Relaxed surfaces of HgN6Y5La (P4/nmm)

Miller indices refer to the conventional cell with roughly a = 3.5 Å, c = 35.4 Å. A slab's termination, or an adsorbate's site, needn't be the most stable one. Unless it was free, the lattice is the bulk crystal's, which may come from another functional.

A (001) slab (2 Hg, 2 La, 12 N and 10 Y atoms), relaxed in r2SCAN:
26
Lattice="3.4806 0 0 0 3.4806 0 0 0 48.7826" pbc="T T F"
Hg 2.61 2.61 7.834
La 0.87 0.87 10.765
N 2.61 2.61 11.1
N 0.87 0.87 13.411
Y 2.61 2.61 13.404
Y 0.87 0.87 15.839
N 2.61 2.61 15.871
N 0.87 0.87 18.299
Y 2.61 2.61 18.283
Y 0.87 0.87 20.726
N 2.61 2.61 20.737
N 0.87 0.87 23.173
Y 2.61 2.61 23.17
Y 0.87 0.87 25.613
N 2.61 2.61 25.61
N 0.87 0.87 28.045
Y 2.61 2.61 28.056
Y 0.87 0.87 30.5
N 2.61 2.61 30.484
N 0.87 0.87 32.912
Y 2.61 2.61 32.944
Y 0.87 0.87 35.379
N 2.61 2.61 35.371
N 0.87 0.87 37.682
La 2.61 2.61 38.018
Hg 0.87 0.87 40.948

A (110) slab (10 Hg, 10 La, 60 N and 50 Y atoms), relaxed in r2SCAN:
130
Lattice="4.9223 0 0 0 35.3494 0 0 0 25.4845" pbc="T T F"
La 2.461 4.469 7.568
La 0 30.88 7.568
N 0 4.597 7.836
N 2.461 30.752 7.836
N 2.461 6.821 7.88
Y 0 6.879 7.934
Y 2.461 9.248 7.922
Y 0 11.638 7.92
Y 2.461 14.049 7.91
Y 0 16.465 7.905
N 2.461 16.466 7.949
N 0 18.883 7.949
Y 2.461 18.884 7.905
Y 0 21.301 7.91
Y 2.461 23.711 7.92
Y 0 26.102 7.922
N 0 28.529 7.88
Y 2.461 28.471 7.934
N 0 9.261 7.962
N 2.461 11.639 7.958
N 0 14.058 7.952
N 2.461 21.292 7.952
N 0 23.71 7.958
N 2.461 26.088 7.962
Hg 0 1.107 8.08
Hg 2.461 34.242 8.08
La 0 4.042 10.134
N 2.461 4.409 10.098
N 0 30.94 10.098
La 2.461 31.307 10.134
Y 2.461 6.716 10.295
N 0 6.782 10.26
Y 0 9.183 10.323
N 2.461 9.198 10.279
N 0 11.632 10.285
Y 2.461 11.619 10.31
Y 0 14.044 10.299
N 2.461 14.046 10.278
N 0 16.467 10.275
Y 2.461 16.465 10.294
Y 0 18.884 10.294
N 2.461 18.882 10.275
N 0 21.303 10.278
Y 2.461 21.305 10.299
Y 0 23.731 10.31
N 2.461 23.718 10.285
N 0 26.151 10.279
Y 2.461 26.166 10.323
Y 0 28.634 10.295
N 2.461 28.568 10.26
Hg 2.461 1.213 10.419
Hg 0 34.136 10.419
Hg 0 1.185 12.742
La 2.461 4.084 12.742
N 0 4.41 12.742
Y 0 6.679 12.742
N 2.461 6.69 12.742
N 0 9.201 12.742
Y 2.461 9.157 12.742
Y 0 11.609 12.742
N 2.461 11.611 12.742
N 0 14.048 12.742
Y 2.461 14.041 12.742
Y 0 16.464 12.742
N 2.461 16.463 12.742
N 0 18.886 12.742
Y 2.461 18.885 12.742
Y 0 21.308 12.742
N 2.461 21.302 12.742
N 0 23.738 12.742
Y 2.461 23.741 12.742
N 2.461 26.149 12.742
Y 0 26.192 12.742
N 0 28.659 12.742
Y 2.461 28.67 12.742
N 2.461 30.94 12.742
La 0 31.265 12.742
Hg 2.461 34.164 12.742
Hg 2.461 1.213 15.066
Hg 0 34.136 15.066
Y 2.461 6.716 15.19
N 0 6.782 15.225
Y 0 9.183 15.161
N 2.461 9.198 15.205
N 0 11.632 15.2
Y 2.461 11.619 15.175
Y 0 14.044 15.185
N 2.461 14.046 15.206
N 0 16.467 15.21
Y 2.461 16.465 15.19
Y 0 18.884 15.19
N 2.461 18.882 15.21
N 0 21.303 15.206
Y 2.461 21.305 15.185
Y 0 23.731 15.175
N 2.461 23.718 15.2
N 0 26.151 15.205
Y 2.461 26.166 15.161
Y 0 28.634 15.19
N 2.461 28.568 15.225
La 0 4.042 15.351
N 2.461 4.409 15.387
N 0 30.94 15.387
La 2.461 31.307 15.351
Hg 0 1.107 17.405
Hg 2.461 34.242 17.405
N 0 9.261 17.522
N 2.461 11.639 17.527
N 0 14.058 17.532
N 2.461 16.466 17.536
N 0 18.883 17.536
N 2.461 21.292 17.532
N 0 23.71 17.527
N 2.461 26.088 17.522
N 0 4.597 17.648
N 2.461 6.821 17.605
Y 0 6.879 17.55
Y 2.461 9.248 17.562
Y 0 11.638 17.564
Y 2.461 14.049 17.575
Y 0 16.465 17.58
Y 2.461 18.884 17.58
Y 0 21.301 17.575
Y 2.461 23.711 17.564
Y 0 26.102 17.562
N 0 28.529 17.605
Y 2.461 28.471 17.55
N 2.461 30.752 17.648
La 2.461 4.469 17.917
La 0 30.88 17.917

A (112) slab (10 Hg, 10 La, 60 N and 50 Y atoms), relaxed in r2SCAN with the first 62 atoms held:
130
Lattice="4.9223 0 0 0 35.6905 0 0 0 29.9613" pbc="T T F"
Y 0 13.364 12.037
N 2.461 13.376 12.039
N 0 15.789 12.375
Y 2.461 15.786 12.374
Hg 2.461 33.749 12.391
Hg 0 0.244 12.695
Y 0 18.208 12.712
N 2.461 18.204 12.711
N 0 20.617 13.047
Y 2.461 20.63 13.049
La 2.461 3.135 13.098
N 0 3.49 13.147
N 2.461 23.033 13.384
Y 0 23.052 13.386
Y 0 5.767 13.464
N 2.461 5.783 13.466
N 0 25.439 13.719
Y 2.461 25.475 13.724
N 0 8.215 13.805
Y 2.461 8.179 13.8
Y 0 10.602 14.138
N 2.461 10.621 14.14
Y 0 27.887 14.059
N 2.461 27.871 14.057
N 0 30.164 14.377
La 2.461 30.518 14.426
N 0 13.037 14.476
Y 2.461 13.024 14.475
Y 0 15.446 14.812
N 2.461 15.45 14.813
Hg 0 33.41 14.828
N 0 17.864 15.149
Y 2.461 17.868 15.149
Hg 2.461 35.595 15.133
La 0 2.796 15.535
Y 0 20.29 15.487
N 2.461 20.278 15.485
N 2.461 3.15 15.585
N 0 22.694 15.821
Y 2.461 22.712 15.824
N 0 5.443 15.904
Y 2.461 5.427 15.902
Y 0 7.84 16.238
N 2.461 7.876 16.243
Y 0 25.135 16.161
N 2.461 25.099 16.156
N 0 27.532 16.495
Y 2.461 27.548 16.497
N 0 10.281 16.578
Y 2.461 10.263 16.575
N 2.461 29.825 16.814
Y 0 12.685 16.912
N 2.461 12.697 16.914
La 0 30.179 16.864
Y 2.461 15.107 17.25
N 0 15.111 17.25
Hg 2.461 33.07 17.266
Y 0 17.529 17.587
N 2.461 17.525 17.586
Hg 0 35.256 17.57
N 0 19.938 17.922
Y 2.461 19.951 17.924
La 2.461 4.282 8.019
Hg 0 0.894 8.266
N 0 4.366 8.295
Y 0 6.614 8.71
N 2.461 6.573 8.656
Y 2.461 8.956 9.037
N 0 8.969 9.078
Y 0 11.321 9.36
N 2.461 11.33 9.401
N 0 13.728 9.729
Y 2.461 13.715 9.688
Y 0 16.121 10.026
N 2.461 16.127 10.063
Hg 2.461 0.611 10.374
N 0 18.537 10.398
Y 2.461 18.531 10.361
La 0 3.53 10.511
N 2.461 3.872 10.486
Y 0 20.94 10.697
N 2.461 20.941 10.733
Y 2.461 6.12 11.037
N 0 6.179 11.004
Y 2.461 23.346 11.032
N 0 23.355 11.067
Y 0 8.557 11.402
N 2.461 8.578 11.359
Y 0 25.733 11.358
N 2.461 25.723 11.403
N 0 10.981 11.701
Y 2.461 10.968 11.732
Y 2.461 28.113 11.721
N 0 28.171 11.686
La 0 30.557 11.784
N 2.461 30.363 12.006
N 0 2.952 17.955
La 2.461 2.758 18.177
Y 0 5.201 18.24
Y 0 22.346 18.229
N 2.461 5.144 18.275
N 2.461 22.333 18.26
N 0 7.591 18.559
Y 2.461 7.581 18.603
N 0 24.736 18.603
Y 2.461 24.757 18.559
Y 0 9.968 18.929
N 2.461 9.96 18.894
Y 0 27.195 18.924
N 2.461 27.135 18.957
N 0 12.373 19.228
Y 2.461 12.375 19.264
La 2.461 29.785 19.45
N 0 29.443 19.475
Y 0 14.783 19.6
N 2.461 14.778 19.563
Hg 0 32.704 19.588
N 0 17.187 19.898
Y 2.461 17.194 19.936
N 2.461 19.586 20.232
Y 0 19.6 20.274
N 0 21.984 20.56
Y 2.461 21.993 20.602
N 2.461 24.346 20.883
Y 0 24.359 20.925
N 0 26.742 21.305
Y 2.461 26.701 21.251
N 2.461 28.948 21.666
Hg 2.461 32.421 21.695
La 0 29.032 21.942

A (113) slab (10 Hg, 10 La, 60 N and 50 Y atoms), relaxed in r2SCAN with the first 82 atoms held:
130
Lattice="4.9223 0 0 2.4611 36.1123 0 0 0 32.0528" pbc="T T F"
Y 2.461 10.562 12.367
N 4.922 10.581 12.371
Y 2.461 23.034 12.458
N 4.922 23.016 12.454
Hg 2.461 35.934 12.638
N 2.461 12.968 12.87
Y 4.922 12.956 12.867
N 2.461 25.393 12.951
Y 4.922 25.429 12.958
La 2.461 2.679 13.235
N 4.922 3.029 13.308
Y 2.461 15.35 13.367
N 4.922 15.353 13.368
Y 2.461 27.813 13.456
N 4.922 27.797 13.453
N 2.461 5.296 13.782
Y 4.922 5.28 13.778
N 2.461 17.74 13.866
Y 4.922 17.743 13.867
N 2.461 30.064 13.926
La 4.922 30.414 13.999
Y 2.461 7.664 14.276
N 4.922 7.7 14.284
Y 2.461 20.137 14.367
N 4.922 20.125 14.365
Hg 2.461 33.271 14.596
N 2.461 10.077 14.78
Y 4.922 10.059 14.776
N 2.461 22.512 14.863
Y 4.922 22.531 14.867
Hg 4.922 35.431 15.047
Y 2.461 12.453 15.276
N 4.922 12.465 15.279
Y 2.461 24.926 15.367
N 4.922 24.89 15.36
La 4.922 2.176 15.644
N 2.461 2.526 15.717
Y 4.922 14.847 15.776
N 2.461 14.85 15.777
N 2.461 27.294 15.862
Y 4.922 27.31 15.865
Y 2.461 4.777 16.187
N 4.922 4.793 16.191
Y 2.461 17.24 16.276
N 4.922 17.236 16.276
N 4.922 29.56 16.335
La 2.461 29.91 16.409
N 2.461 7.197 16.693
Y 4.922 7.161 16.685
N 2.461 19.622 16.774
Y 4.922 19.634 16.776
Hg 4.922 32.768 17.005
Y 2.461 9.556 17.186
N 4.922 9.574 17.189
Y 2.461 22.028 17.276
N 4.922 22.009 17.272
Hg 2.461 34.928 17.457
Y 4.922 11.95 17.686
N 2.461 11.962 17.688
N 2.461 24.387 17.769
Y 4.922 24.423 17.777
La 2.461 1.673 18.053
N 4.922 2.023 18.126
Y 2.461 14.343 18.186
N 4.922 14.347 18.186
Y 2.461 26.806 18.274
N 4.922 26.791 18.271
N 2.461 4.289 18.6
Y 4.922 4.274 18.597
N 2.461 16.733 18.685
Y 4.922 16.737 18.686
N 2.461 29.057 18.745
La 4.922 29.407 18.818
Y 2.461 6.658 19.095
N 4.922 6.693 19.102
Y 2.461 19.131 19.185
N 4.922 19.119 19.183
Hg 2.461 32.265 19.415
N 2.461 9.071 19.599
Y 4.922 9.053 19.595
N 2.461 21.506 19.682
Y 4.922 21.525 19.685
La 2.461 4.157 8.243
Hg 4.922 0.611 8.404
N 4.922 4.222 8.529
N 2.461 6.398 9.032
Y 4.922 6.435 9.091
Y 2.461 8.746 9.56
N 4.922 8.764 9.609
N 2.461 11.096 10.09
Y 4.922 11.092 10.05
Hg 2.461 0.307 10.523
Y 2.461 13.464 10.55
N 4.922 13.469 10.588
La 4.922 3.235 10.671
N 2.461 3.574 10.692
Y 4.922 15.844 11.046
N 2.461 15.843 11.083
N 4.922 5.851 11.349
Y 2.461 5.786 11.379
Y 2.461 18.231 11.543
N 4.922 18.224 11.577
N 2.461 8.217 11.858
Y 4.922 8.195 11.904
Y 4.922 20.622 12.029
N 2.461 20.607 12.068
Y 2.461 11.464 20.024
N 4.922 11.48 19.985
Y 2.461 23.892 20.149
N 4.922 23.869 20.195
N 2.461 13.862 20.475
Y 4.922 13.856 20.51
N 2.461 26.236 20.704
Y 4.922 26.3 20.674
Y 2.461 16.242 21.007
N 4.922 16.244 20.97
N 4.922 28.512 21.361
La 2.461 28.851 21.382
N 2.461 18.618 21.464
Y 4.922 18.623 21.503
Hg 4.922 31.78 21.53
Y 2.461 20.994 22.003
N 4.922 20.991 21.963
N 2.461 23.323 22.443
Y 4.922 23.34 22.493
Y 2.461 25.652 22.962
N 4.922 25.688 23.021
N 2.461 27.864 23.524
Hg 2.461 31.475 23.649
La 4.922 27.93 23.81
